Relaxed structures from a DFT study of these cases:
- W on Ga's site with added H near the interface of amorphous Al2O3 on amorphous InGa3Zn2O8
- W on Ga's site near the interface of amorphous Al2O3 on amorphous InGa3Zn2O8

They can include metastable forms and reference structures, such as a clean host or a free molecule. Learned potentials proposed many of the starting structures, and made any amorphous part.

A periodic cell (Al52Ga29HIn10O158WZn20, charge +2, net moment 2 μB), relaxed in r2SCAN:
271
Lattice="11 0 0 0 11 0 0 0 25.3497" pbc="T T T"
Ga 8.433 3.691 0.075
O 7.865 9.297 0.151
O 0.367 9.906 0.238
In 2.47 3.744 0.306
Zn 7.399 0.215 0.648
Zn 3.645 0.663 0.74
O 9.031 5.336 0.818
Ga 9.615 9.117 0.803
Ga 5.684 5.11 0.946
O 6.359 6.922 1.013
Ga 3.194 7.154 1.13
O 5.794 3.121 1.186
O 3.75 5.333 1.219
In 10.942 6.126 1.203
O 1.427 7.695 1.299
O 8.927 2.77 1.609
O 0.388 0.986 1.662
Zn 10.876 2.871 1.679
O 3.026 2.316 1.769
O 3.298 10.094 1.812
Zn 1.438 9.729 1.901
Zn 8.145 6.498 2.139
O 8.959 10.483 2.07
O 9.762 7.776 2.182
O 6.282 0.359 2.254
O 0.698 4.476 2.373
Ga 6.017 2.108 2.659
O 3.949 7.668 2.778
O 5.862 5.277 2.925
Ga 10.302 0.328 3.002
Zn 8.575 3.798 3.154
Zn 4.089 4.553 3.188
Ga 5.615 7.089 3.312
In 7.287 9.897 3.404
O 7.31 7.803 3.476
Ga 3.844 9.878 3.533
Ga 2.787 1.977 3.553
O 0.307 9.753 3.578
O 8.816 5.489 3.826
O 4.62 2.671 3.879
Ga 10.495 8.022 3.858
O 7.238 2.58 4
O 0.823 6.782 4.015
O 10.039 1.779 4.084
Ga 1.077 4.866 4.12
O 2.797 0.31 4.223
Zn 2.68 7.16 4.412
O 5.44 9.679 4.369
O 1.68 2.943 4.625
O 2.964 5.239 4.596
O 8.534 10.648 4.91
Ga 8.394 1.496 5.038
O 3.058 8.872 5.098
Zn 1.532 10.2 5.143
In 7.783 6.434 5.343
O 5.49 7.098 5.293
Ga 5.652 2.838 5.46
O 9.557 7.856 5.462
Zn 10.911 2.697 5.72
O 0.426 4.676 5.881
O 6.544 1.235 6.004
Ga 4.826 8.822 6.017
O 6.512 4.332 6.123
O 9.112 2.383 6.461
In 2.443 3.983 6.519
Zn 5.074 5.702 6.535
Zn 10.652 6.291 6.627
In 9.063 9.572 6.637
O 0.264 10.207 6.576
O 4.187 2.752 6.671
O 4.537 10.595 6.855
O 6.746 9.21 6.986
O 8.82 5.802 7.127
W 6.325 0.063 7.407
O 1.21 7.116 7.422
O 1.07 2.471 7.472
In 8.116 3.793 7.539
O 3.623 5.284 7.729
Zn 1.14 0.59 7.773
Ga 0.717 8.781 7.834
O 4.023 8.324 7.904
O 6.216 6.345 8.04
O 8.225 10.988 8.081
Ga 4.437 2.231 8.414
O 9.948 8.706 8.379
Ga 3.703 10.127 8.534
O 6.19 1.629 8.62
H 8.54 0.666 8.705
Zn 2.768 6.812 8.705
O 1.817 9.947 8.687
O 3.24 0.956 8.896
Zn 8.141 6.213 8.932
O 9.706 3.679 9.01
In 5.802 8.113 9.089
Ga 0.339 2.931 9.17
Ga 5.346 5.084 9.191
O 5.571 10.223 9.292
O 7.163 4.409 9.412
O 4.449 3.521 9.733
O 0.211 1.13 9.831
O 1.575 4.161 9.849
O 7.611 7.85 10.018
O 4.602 6.544 10.132
Ga 9.376 8.376 10.074
Zn 2.009 0.372 10.358
Zn 6.39 0.727 10.449
O 9.679 6.561 10.45
O 1.761 7.174 10.473
O 8.281 1.354 10.617
In 8.601 3.458 10.796
Ga 3.002 3.556 10.895
In 0.433 5.598 10.996
Ga 9.885 0.617 11.097
O 2.993 9.865 11.132
O 9.851 9.732 11.235
O 2.492 1.913 11.584
O 10.571 3.636 11.697
Zn 7.934 6.545 11.826
Ga 2.145 8.386 11.835
Ga 4.46 6.454 11.972
O 5.4 1.017 12.061
O 3.58 4.782 12.141
O 8.038 4.699 12.283
O 6.104 7.107 12.416
Zn 3.853 0.011 12.477
O 10.503 0.917 12.797
Ga 1.262 1.475 12.92
O 3.42 7.592 12.988
O 0.661 8.352 13.044
Ga 9.928 9.138 13.035
O 0.492 5.618 13.133
O 8.511 7.96 13.08
Al 10.847 4.002 13.42
Ga 6.276 1.732 13.494
O 2.174 10.993 13.5
O 6.02 3.554 13.698
Ga 6.75 8.342 13.663
O 8.092 2.061 13.761
Zn 4.189 4.081 13.795
Al 7.814 4.026 13.902
O 6.537 10.131 13.892
O 1.139 2.915 13.996
Al 0.692 6.97 14.21
O 9.546 4.077 14.604
O 9.735 10.078 14.585
Ga 9.372 0.961 14.699
O 7.477 5.553 14.876
Al 3.71 7.482 14.866
O 4.243 5.704 14.988
O 3.441 9.275 15.126
O 5.496 1.339 15.194
O 2.075 6.698 15.204
O 5.815 7.623 15.16
Al 2.079 10.425 15.173
O 10.362 7.261 15.299
O 3.272 3.401 15.468
Al 6.463 10.861 15.474
Al 5.875 5.797 15.697
Al 8.822 6.444 15.716
Al 1.404 2.507 15.818
O 10.544 1.91 15.887
Al 2.546 5.082 15.875
O 8.064 0.341 16.039
O 2.261 0.956 16.005
Al 10.012 8.955 16.045
O 8.328 8.163 16.127
O 0.763 9.58 16.056
Al 4.785 2.696 16.192
O 0.86 4.247 16.206
Al 9.908 3.6 16.408
O 5.817 4.117 16.534
O 5.785 9.762 16.639
Al 6.683 8.186 16.797
Al 4.122 9.307 16.777
O 8.165 2.874 16.954
O 9.069 5.186 16.972
O 4.051 7.59 16.987
O 6.723 6.351 17.257
Al 7.382 4.414 17.372
Al 8.057 1.237 17.558
O 2.725 5.273 17.613
O 2.958 10.185 17.63
O 4.342 1.92 17.673
O 1.603 2.477 17.823
Al 1.222 9.571 17.791
Al 2.728 0.997 17.915
O 10.271 9.072 18.105
Al 1.286 4.295 18.238
Al 2.953 6.927 18.183
O 10.37 3.421 18.27
O 1.492 7.914 18.292
O 6.615 0.622 18.383
O 9.454 0.796 18.548
O 7 8.514 18.517
O 0.984 0.145 18.615
Al 0.018 1.773 18.611
O 0.242 5.671 18.686
Al 9.575 4.998 19.016
Al 7.37 6.805 18.981
Al 10.861 7.378 19.028
O 7.611 4.711 19.116
Al 5.175 1.519 19.208
O 9.109 6.809 19.167
Al 6.49 10.038 19.395
Al 9.565 10.21 19.373
O 3.463 0.873 19.685
O 4.857 9.281 19.69
O 3.609 6.766 19.788
O 2.072 4.17 20.009
O 5.997 2.857 20.148
O 6.098 6.403 20.151
O 0.591 1.825 20.311
O 8.063 10.05 20.275
Al 1.145 0.074 20.494
Al 6.248 4.646 20.508
O 5.751 0.389 20.64
O 2.27 9.652 20.634
Al 5.031 7.778 20.691
Al 3.931 10.433 20.702
O 9.856 4.647 20.777
Al 3.085 5.428 20.786
O 0.288 7.422 20.752
O 10.588 10.249 20.779
Al 1.516 2.97 21.202
Al 6.599 1.725 21.46
O 4.521 4.617 21.473
Al 0.241 5.705 21.561
Al 1.879 8.058 21.561
O 6.355 8.501 21.726
O 8.308 2.132 21.878
O 1.982 6.19 21.904
Al 7.747 9.461 21.922
Al 8.869 3.88 22.025
O 7.287 4.745 22.015
O 3.748 8.05 21.986
O 2.881 2.338 22.192
O 1.172 0.304 22.308
O 0.711 3.956 22.364
Al 10.785 10.093 22.586
O 4.056 10.809 22.552
Al 4.255 3.327 22.657
O 9.272 8.955 22.698
O 5.732 2.372 22.856
O 7.213 10.95 22.914
O 10.276 5.917 23.041
Al 2.643 0.766 23.05
O 0.987 8.758 23.061
Al 8.54 1.212 23.427
Al 6.739 5.642 23.447
Al 9.481 7.374 23.518
Al 4.3 7.812 23.605
Al 5.503 10.646 23.597
O 10.074 0.411 23.85
O 9.352 3.603 23.759
Al 0.054 4.233 23.947
O 5.244 6.389 23.857
O 7.8 6.986 23.912
O 5.454 9.016 24.311
O 4.128 3.41 24.418
O 2.229 0.69 24.731
Al 5.803 2.529 24.745
O 7.632 1.835 24.83
O 6.743 4.394 24.76
O 2.961 7.884 24.765
Al 1.144 8.354 24.801
O 5.261 0.767 24.963
O 0.519 2.719 25.044
O 1.098 5.221 25.018
O 10.386 7.72 24.994
Al 6.762 7.995 24.988
Al 0.477 0.819 25.154

A periodic cell (Al52Ga29HIn10O158WZn20, charge +4), relaxed in r2SCAN:
271
Lattice="11 0 0 0 11 0 0 0 25.3497" pbc="T T T"
Ga 8.351 3.776 0.186
O 7.775 9.364 0.331
O 0.254 9.866 0.329
In 2.515 3.844 0.35
Zn 7.116 0.243 0.519
Zn 3.617 0.635 0.661
O 5.562 7.156 0.776
Ga 5.621 5.228 0.939
Ga 9.534 9.081 0.953
Ga 3.418 7.269 1.057
O 5.787 3.182 1.179
O 8.846 5.349 1.247
In 10.897 6.129 1.198
O 1.486 7.644 1.238
O 3.694 5.339 1.327
O 9.043 2.744 1.587
Zn 10.961 2.863 1.629
O 0.405 0.982 1.746
O 2.978 2.271 1.661
O 3.3 10.109 1.792
Zn 1.478 9.587 1.879
O 6.196 0.363 2.243
O 9.83 7.729 2.313
O 0.697 4.473 2.357
O 8.978 10.383 2.38
Ga 6.034 2.136 2.622
O 5.937 5.438 2.845
Zn 8.271 6.462 2.789
O 3.876 7.775 2.854
Zn 8.641 3.876 3.048
Ga 10.372 0.31 3.073
Zn 4.223 4.592 3.245
O 7.174 7.953 3.243
Ga 2.725 1.948 3.423
Ga 5.558 7.185 3.424
Ga 3.83 9.857 3.511
In 7.191 9.976 3.45
O 0.424 9.752 3.596
O 4.559 2.631 3.778
O 7.359 2.555 3.821
Ga 10.697 8.023 3.915
O 0.916 6.681 4.019
Ga 1.154 4.779 4.11
O 2.868 0.342 4.227
O 8.791 5.271 4.293
Zn 2.746 7.117 4.408
O 10.032 1.399 4.522
O 5.366 9.743 4.501
O 1.635 2.875 4.556
O 3.028 5.137 4.67
Ga 8.27 1.646 5.118
Zn 1.531 10.351 5.137
O 5.03 7.209 5.249
O 2.878 8.915 5.161
O 8 10.682 5.445
Ga 5.263 2.686 5.48
O 9.967 7.946 5.583
O 5.98 4.296 5.706
Zn 10.774 2.726 5.823
O 0.459 4.603 5.882
O 6.473 1.385 5.957
Ga 4.492 8.783 6.068
In 7.873 4.964 6.16
Zn 4.795 5.703 6.326
O 8.765 2.826 6.511
In 2.371 3.836 6.556
Zn 10.721 6.278 6.557
In 9.324 9.549 6.644
O 0.461 10.222 6.705
O 3.96 2.398 6.751
O 4.917 10.463 6.985
W 6.636 10.873 7.071
O 7.163 9.12 7.323
O 0.977 2.347 7.469
O 9.151 5.772 7.493
O 1.279 7.023 7.508
O 3.598 5.085 7.734
O 6.23 6.027 7.673
Zn 1.487 0.478 7.844
Ga 0.795 8.686 7.849
O 8.566 0.233 8.041
O 4.124 8.25 7.964
Ga 4.46 1.82 8.431
O 6.195 1.033 8.527
In 8.054 2.309 8.544
O 10.035 8.983 8.577
Zn 2.821 6.613 8.742
O 3.27 0.541 8.884
Ga 5.388 4.804 8.907
In 6.121 7.723 8.853
O 1.811 9.617 8.978
O 7.086 4.014 9.121
Ga 0.349 2.744 9.196
Ga 3.69 9.668 9.217
Zn 8.713 5.206 9.264
O 4.491 3.219 9.604
O 9.641 3.237 9.575
O 0.15 0.858 9.651
H 5.941 10.429 9.709
O 1.602 3.961 9.79
Ga 9.553 10.837 9.76
O 5.5 9.584 9.888
O 4.793 6.27 9.969
O 7.791 7.287 9.969
Ga 9.503 7.911 10.011
O 10.086 6.23 10.35
Zn 1.766 0.084 10.452
O 2.049 6.944 10.593
O 8.269 0.906 10.669
Ga 3.075 3.339 10.779
O 9.802 9.471 11.057
In 0.733 5.378 11.217
O 3.058 9.757 11.164
O 2.423 1.721 11.427
In 9.206 2.616 11.724
Zn 7.892 6.302 11.748
Ga 4.486 6.326 11.8
Ga 2.216 8.258 11.898
Zn 7.098 0.135 12.003
O 3.537 4.645 12.014
O 5.336 1.053 12.147
O 0.08 3.49 12.083
O 8.268 4.481 12.117
O 6.128 6.93 12.35
Zn 3.688 0.186 12.47
Ga 1.068 1.596 12.778
O 10.291 1.074 12.881
O 3.535 7.477 12.948
O 8.564 7.846 12.936
Ga 9.928 9.105 12.914
O 0.689 8.346 13.009
O 0.623 5.667 13.298
O 1.976 0.028 13.384
Ga 6.028 2.132 13.44
O 7.902 2.098 13.459
Ga 6.83 8.184 13.545
O 6.754 10.089 13.618
O 5.968 3.915 13.66
Zn 4.005 4.186 13.798
Al 7.872 4.152 13.805
Al 0.206 4.071 13.909
O 1.467 2.8 14.034
Al 0.72 7.076 14.306
O 9.775 10.022 14.486
O 9.543 3.91 14.565
Ga 9.567 0.923 14.659
O 7.579 5.678 14.744
Al 3.78 7.54 14.822
O 4.236 5.753 15.012
O 5.817 7.655 15.03
O 3.443 9.356 15.017
O 5.537 1.445 15.114
Al 2.06 10.502 15.072
Al 6.55 10.944 15.221
O 2.133 6.855 15.26
O 10.371 7.302 15.374
O 3.339 3.484 15.543
Al 5.937 5.799 15.57
Al 1.571 2.534 15.825
O 0.861 4.332 15.796
Al 8.79 6.549 15.786
O 8.118 0.45 15.86
O 10.643 1.91 15.913
Al 2.561 5.191 15.874
O 2.39 0.967 15.991
Al 10.034 9.012 16.025
O 0.78 9.675 16.011
O 8.308 8.287 16.051
Al 4.835 2.753 16.211
Al 9.867 3.565 16.388
O 5.822 9.859 16.366
O 5.901 4.161 16.452
Al 6.645 8.269 16.7
Al 4.155 9.435 16.664
O 9.068 5.183 16.907
O 8.18 2.881 16.966
O 4.139 7.714 16.957
O 6.794 6.422 17.113
Al 7.404 4.434 17.363
Al 8.056 1.222 17.48
O 2.671 5.349 17.607
O 3.031 10.235 17.64
O 4.411 1.989 17.684
O 1.672 2.603 17.741
Al 1.281 9.659 17.742
Al 2.8 1.054 17.917
O 10.29 9.148 18.038
Al 2.994 7.029 18.138
O 10.443 3.493 18.181
O 1.519 7.995 18.221
O 6.622 0.622 18.304
Al 1.315 4.362 18.368
O 6.919 8.591 18.42
O 9.467 0.816 18.464
Al 0.033 1.817 18.508
O 1.03 0.24 18.552
O 0.237 5.755 18.581
Al 9.574 5.096 18.935
Al 7.353 6.889 18.901
Al 10.877 7.462 18.933
O 9.106 6.914 19.019
O 7.612 4.833 19.067
Al 5.245 1.587 19.225
Al 9.55 10.243 19.325
Al 6.482 10.102 19.382
O 3.516 0.959 19.676
O 4.848 9.379 19.693
O 3.579 6.829 19.772
O 6.072 2.963 20.111
O 2.006 4.252 20.067
O 6.088 6.5 20.09
O 0.579 1.908 20.225
O 8.062 10.041 20.222
Al 1.078 0.161 20.462
Al 6.259 4.751 20.506
O 5.871 0.51 20.63
O 2.198 9.75 20.585
O 9.877 4.735 20.657
O 0.278 7.524 20.665
Al 5.011 7.858 20.672
O 10.54 10.319 20.75
Al 3.859 10.485 20.666
Al 3.045 5.521 20.811
Al 1.404 3.039 21.231
O 4.479 4.641 21.392
Al 6.685 1.888 21.457
Al 0.129 5.853 21.517
Al 1.821 8.154 21.531
O 6.32 8.6 21.71
O 1.885 6.254 21.916
O 3.672 8.186 21.914
Al 7.716 9.559 21.897
O 8.359 2.342 21.981
O 7.291 4.889 22.022
Al 8.984 4.221 22.134
O 1.093 0.402 22.267
O 2.772 2.452 22.255
O 0.488 3.977 22.373
O 4.01 10.937 22.468
Al 4.219 3.401 22.629
Al 10.725 10.161 22.575
O 9.202 9.044 22.727
O 5.708 2.461 22.832
O 9.873 6.03 22.772
O 7.228 0.054 22.91
Al 2.568 0.817 23.029
O 0.912 8.818 23.059
Al 6.664 5.765 23.432
Al 8.541 1.33 23.46
O 5.086 6.381 23.516
Al 9.316 7.463 23.547
Al 4.259 7.885 23.517
Al 5.475 10.752 23.464
O 10.049 0.457 23.89
O 9.342 3.764 23.942
Al 0.1 3.951 24.045
O 7.654 7.104 24.086
O 5.403 9.135 24.207
O 4.112 3.479 24.405
O 2.181 0.506 24.696
Al 5.772 2.621 24.721
O 2.937 7.938 24.696
O 6.7 4.555 24.802
Al 1.108 8.34 24.793
O 5.259 0.814 24.913
O 7.581 1.94 24.851
O 0.972 5.145 25.004
O 10.307 7.679 25.015
O 0.611 2.576 25.054
Al 6.603 8.16 25.081
Al 0.458 0.717 25.201

A periodic cell (Al52Ga29HIn10O158WZn20, charge +3, net moment 1 μB), relaxed in r2SCAN:
271
Lattice="11 0 0 0 11 0 0 0 25.3497" pbc="T T T"
Ga 8.432 3.681 0.079
O 7.858 9.278 0.182
O 0.381 9.902 0.248
In 2.479 3.733 0.308
Zn 7.347 0.188 0.585
Zn 3.651 0.655 0.735
O 9.037 5.339 0.795
Ga 9.626 9.107 0.808
Ga 5.683 5.086 0.936
O 6.312 6.933 1.038
Ga 3.201 7.14 1.131
O 5.797 3.095 1.181
O 3.756 5.318 1.232
In 10.955 6.119 1.169
O 1.437 7.687 1.304
O 8.944 2.767 1.606
O 0.411 0.984 1.679
Zn 10.893 2.87 1.683
O 3.038 2.309 1.772
O 3.322 10.102 1.834
Zn 1.466 9.729 1.901
O 9.011 10.464 2.067
O 6.311 0.341 2.227
Zn 8.203 6.445 2.163
O 9.805 7.754 2.188
O 0.696 4.494 2.38
Ga 6.053 2.084 2.65
O 3.974 7.658 2.774
O 5.909 5.25 2.903
Ga 10.326 0.321 3.02
Zn 8.617 3.712 3.208
Zn 4.149 4.525 3.206
Ga 5.674 7.085 3.191
O 7.368 7.783 3.443
In 7.358 9.888 3.354
Ga 3.889 9.881 3.548
Ga 2.829 1.962 3.554
O 0.354 9.75 3.595
O 8.835 5.427 3.845
Ga 10.559 8.019 3.845
O 4.66 2.641 3.884
O 7.26 2.505 4.018
O 10.022 1.776 4.083
Ga 1.124 4.903 4.106
O 0.906 6.813 4.066
O 2.839 0.307 4.252
O 5.522 9.687 4.313
Zn 2.78 7.175 4.45
O 1.709 2.946 4.603
O 3.016 5.236 4.596
O 8.602 10.596 4.885
Ga 8.398 1.43 5.126
O 3.179 8.889 5.131
O 5.583 7.066 5.238
Zn 1.596 10.167 5.161
In 7.766 6.399 5.311
O 9.595 7.787 5.428
Ga 5.731 2.744 5.468
Zn 10.956 2.706 5.652
O 0.47 4.681 5.87
Ga 5.065 8.872 5.981
O 6.526 4.313 6.092
O 6.7 1.29 6.161
O 9.222 2.382 6.467
In 2.465 3.97 6.477
Zn 5.073 5.69 6.472
O 4.185 2.709 6.612
Zn 10.682 6.303 6.589
In 9.038 9.452 6.597
O 0.267 10.153 6.554
O 4.766 10.636 6.87
O 6.815 9.049 6.969
O 8.838 5.791 7.091
O 1.234 7.121 7.438
O 1.167 2.44 7.494
In 8.146 3.774 7.482
W 6.556 0.046 7.668
O 3.638 5.258 7.678
Zn 0.831 0.571 7.795
O 4.045 8.308 7.866
Ga 0.772 8.791 7.856
O 6.226 6.272 8.002
O 8.316 10.934 8
Ga 4.446 2.271 8.336
O 9.994 8.691 8.372
Ga 3.746 10.111 8.361
O 1.882 10.042 8.636
O 6.171 1.643 8.717
Zn 2.805 6.791 8.684
Zn 8.171 6.191 8.888
O 9.742 3.675 8.974
In 5.832 8.052 9.005
Ga 0.394 2.968 9.146
O 3.623 0.862 9.171
Ga 5.375 5.055 9.172
O 5.654 10.136 9.289
O 7.2 4.38 9.379
O 0.29 1.115 9.744
H 8.229 1.199 9.672
O 4.434 3.522 9.701
O 1.586 4.242 9.802
O 7.628 7.8 9.983
Ga 9.388 8.357 10.05
O 4.601 6.51 10.094
Zn 2.182 0.336 10.417
Zn 5.424 0.711 10.437
O 9.702 6.55 10.444
O 1.783 7.208 10.476
O 8.417 1.404 10.605
In 8.668 3.567 10.772
Ga 2.981 3.587 10.866
Ga 10.042 0.59 11.041
In 0.468 5.635 11.011
O 9.879 9.725 11.194
O 3.092 9.85 11.287
O 2.362 1.988 11.493
O 10.595 3.664 11.676
Zn 7.904 6.597 11.799
Ga 4.419 6.458 11.938
Ga 2.138 8.399 11.863
O 3.549 4.793 12.127
O 5.14 1.067 12.212
O 8.034 4.754 12.261
O 6.061 7.101 12.382
O 10.55 0.915 12.749
Ga 1.33 1.461 12.927
O 3.413 7.587 13.011
O 8.421 8.069 13.03
O 0.623 8.348 13.037
Ga 9.907 9.168 13.016
Zn 4.069 10.554 12.959
O 0.486 5.618 13.143
Al 10.848 3.993 13.414
Ga 6.204 1.824 13.47
O 2.182 10.98 13.545
Ga 6.656 8.327 13.64
O 8.045 2.061 13.681
O 5.999 3.635 13.67
Zn 4.14 4.101 13.797
O 6.123 10.088 13.841
Al 7.798 4.07 13.873
O 1.129 2.903 13.994
Al 0.652 6.976 14.218
O 9.518 4.053 14.571
O 9.692 10.107 14.563
Ga 9.319 0.989 14.672
O 7.457 5.586 14.851
Al 3.679 7.472 14.896
O 4.207 5.703 15.004
O 3.422 9.299 15.107
O 5.432 1.387 15.171
O 2.034 6.709 15.215
O 5.775 7.62 15.16
Al 2.027 10.437 15.212
O 10.304 7.277 15.278
Al 6.337 10.879 15.431
O 3.232 3.413 15.468
Al 5.852 5.792 15.688
Al 8.771 6.466 15.737
Al 1.365 2.512 15.817
O 10.497 1.905 15.863
Al 2.497 5.086 15.878
O 7.959 0.347 15.955
O 2.224 0.97 16.023
Al 9.969 8.971 16.032
O 8.285 8.198 16.112
O 0.713 9.578 16.059
Al 4.733 2.717 16.207
O 0.813 4.247 16.192
Al 9.873 3.599 16.395
O 5.793 4.122 16.526
O 5.74 9.77 16.628
Al 6.647 8.199 16.796
Al 4.083 9.311 16.788
O 8.13 2.858 16.927
O 9.032 5.179 16.952
O 3.993 7.595 16.967
O 6.706 6.361 17.24
Al 7.358 4.396 17.371
Al 8.007 1.214 17.512
O 2.685 5.27 17.612
O 2.902 10.185 17.612
O 4.304 1.926 17.68
O 1.558 2.483 17.824
Al 1.167 9.566 17.803
Al 2.685 1.003 17.924
O 10.238 9.07 18.105
Al 2.913 6.923 18.183
O 10.321 3.417 18.263
Al 1.256 4.291 18.251
O 1.455 7.91 18.293
O 6.578 0.613 18.368
O 9.412 0.779 18.501
O 6.964 8.516 18.513
O 0.944 0.147 18.617
Al 10.971 1.773 18.613
O 0.208 5.665 18.685
Al 9.544 4.991 19.022
Al 7.34 6.805 18.974
Al 10.828 7.371 19.034
O 7.585 4.705 19.108
Al 5.147 1.516 19.209
O 9.078 6.804 19.154
Al 6.461 10.038 19.401
Al 9.535 10.214 19.369
O 3.431 0.865 19.683
O 4.822 9.279 19.676
O 3.587 6.76 19.779
O 2.053 4.165 20.007
O 5.976 2.852 20.145
O 6.075 6.399 20.147
O 0.556 1.827 20.31
O 8.038 10.05 20.27
Al 1.116 0.075 20.495
Al 6.226 4.642 20.511
O 5.728 0.385 20.634
O 2.237 9.646 20.628
Al 5.007 7.776 20.682
Al 3.898 10.424 20.698
O 9.833 4.649 20.779
Al 3.066 5.424 20.785
O 0.257 7.418 20.756
O 10.556 10.256 20.78
Al 1.497 2.963 21.2
Al 6.588 1.719 21.453
O 4.503 4.615 21.472
Al 0.219 5.701 21.567
Al 1.856 8.053 21.56
O 6.332 8.51 21.71
O 8.297 2.129 21.87
O 1.961 6.188 21.899
Al 7.735 9.456 21.918
Al 8.854 3.877 22.028
O 7.271 4.742 22.016
O 3.73 8.045 21.982
O 2.866 2.336 22.191
O 1.154 0.305 22.306
O 0.693 3.951 22.359
O 4.036 10.802 22.544
Al 10.768 10.09 22.589
Al 4.245 3.32 22.653
O 9.255 8.948 22.7
O 5.722 2.364 22.85
O 7.206 10.947 22.909
Al 2.627 0.762 23.047
O 10.258 5.906 23.051
O 0.977 8.76 23.061
Al 8.542 1.217 23.422
Al 6.731 5.641 23.449
Al 9.469 7.369 23.524
Al 4.293 7.807 23.598
Al 5.492 10.636 23.574
O 9.347 3.582 23.76
O 10.067 0.402 23.86
Al 0.05 4.215 23.946
O 5.236 6.385 23.864
O 7.786 6.984 23.928
O 5.452 9.011 24.303
O 4.13 3.401 24.418
O 2.23 0.685 24.732
Al 5.801 2.516 24.737
O 7.626 1.835 24.823
O 6.742 4.395 24.766
O 2.962 7.88 24.767
Al 1.151 8.36 24.799
O 5.267 0.748 24.953
O 1.109 5.205 25.005
O 10.389 7.723 24.992
Al 6.746 7.989 25.002
O 0.521 2.711 25.052
Al 0.478 0.81 25.165
